Relaxed structures: BaMoV2O8

In BaMoV2O8, every Mo atom was replaced by Cr or Zr. Each began in the structure of BaMoV2O8, and the atoms and the lattice relaxed within its symmetry.

BaMoV2O8 (P-3m1), spin-polarized, relaxed in PBEsol (GPAW) (doubtful):
{"group": "P-3m1", "cell": {"a": 5.518, "c": 7.112}, "sites": [["Ba", "1a", 0, 0, 0], ["Mo", "1b", 0, 0, 0.5], ["O", "2d", "1/3", "2/3", 0.0189], ["O", "6i", 0.1616, 0.3232, 0.3358], ["V", "2d", "1/3", "2/3", 0.2516]]}

BaCrV2O8 (P-3m1), spin-polarized, relaxed in PBEsol (GPAW):
{"group": "P-3m1", "cell": {"a": 5.433, "c": 7.001}, "sites": [["Ba", "1a", 0, 0, 0], ["Cr", "1b", 0, 0, 0.5], ["O", "2d", "1/3", "2/3", 0.0285], ["O", "6i", 0.1586, 0.3171, 0.339], ["V", "2d", "1/3", "2/3", 0.2647]]}

BaZrV2O8 (P-3m1), relaxed in r2SCAN (VASP):
{"group": "P-3m1", "cell": {"a": 5.632, "c": 7.312}, "sites": [["Ba", "1a", 0, 0, 0], ["O", "2d", "1/3", "2/3", 0.02], ["O", "6i", 0.1647, 0.3293, 0.3196], ["V", "2d", "1/3", "2/3", 0.2458], ["Zr", "1b", 0, 0, 0.5]]}

BaZrV2O8 (P-3m1), relaxed in PBEsol (GPAW):
{"group": "P-3m1", "cell": {"a": 5.614, "c": 7.253}, "sites": [["Ba", "1a", 0, 0, 0], ["O", "2d", "1/3", "2/3", 0.0186], ["O", "6i", 0.1642, 0.3284, 0.3192], ["V", "2d", "1/3", "2/3", 0.2451], ["Zr", "1b", 0, 0, 0.5]]}

BaCrV2O8 (P-3m1), held on the lattice of BaMoV2O8, spin-polarized, relaxed in r2SCAN (VASP):
{"group": "P-3m1", "cell": {"a": 5.558, "c": 7.162}, "sites": [["Ba", "1a", 0, 0, 0], ["Cr", "1b", 0, 0, 0.5], ["O", "2d", "1/3", "2/3", 0.0422], ["O", "6i", 0.1597, 0.3193, 0.3419], ["V", "2d", "1/3", "2/3", 0.2737]]}

BaCrV2O8 (P-3m1), held on the lattice of BaMoV2O8, spin-polarized, relaxed in PBEsol (GPAW):
{"group": "P-3m1", "cell": {"a": 5.522, "c": 7.109}, "sites": [["Ba", "1a", 0, 0, 0], ["Cr", "1b", 0, 0, 0.5], ["O", "2d", "1/3", "2/3", 0.0404], ["O", "6i", 0.1589, 0.3178, 0.3421], ["V", "2d", "1/3", "2/3", 0.2726]]}
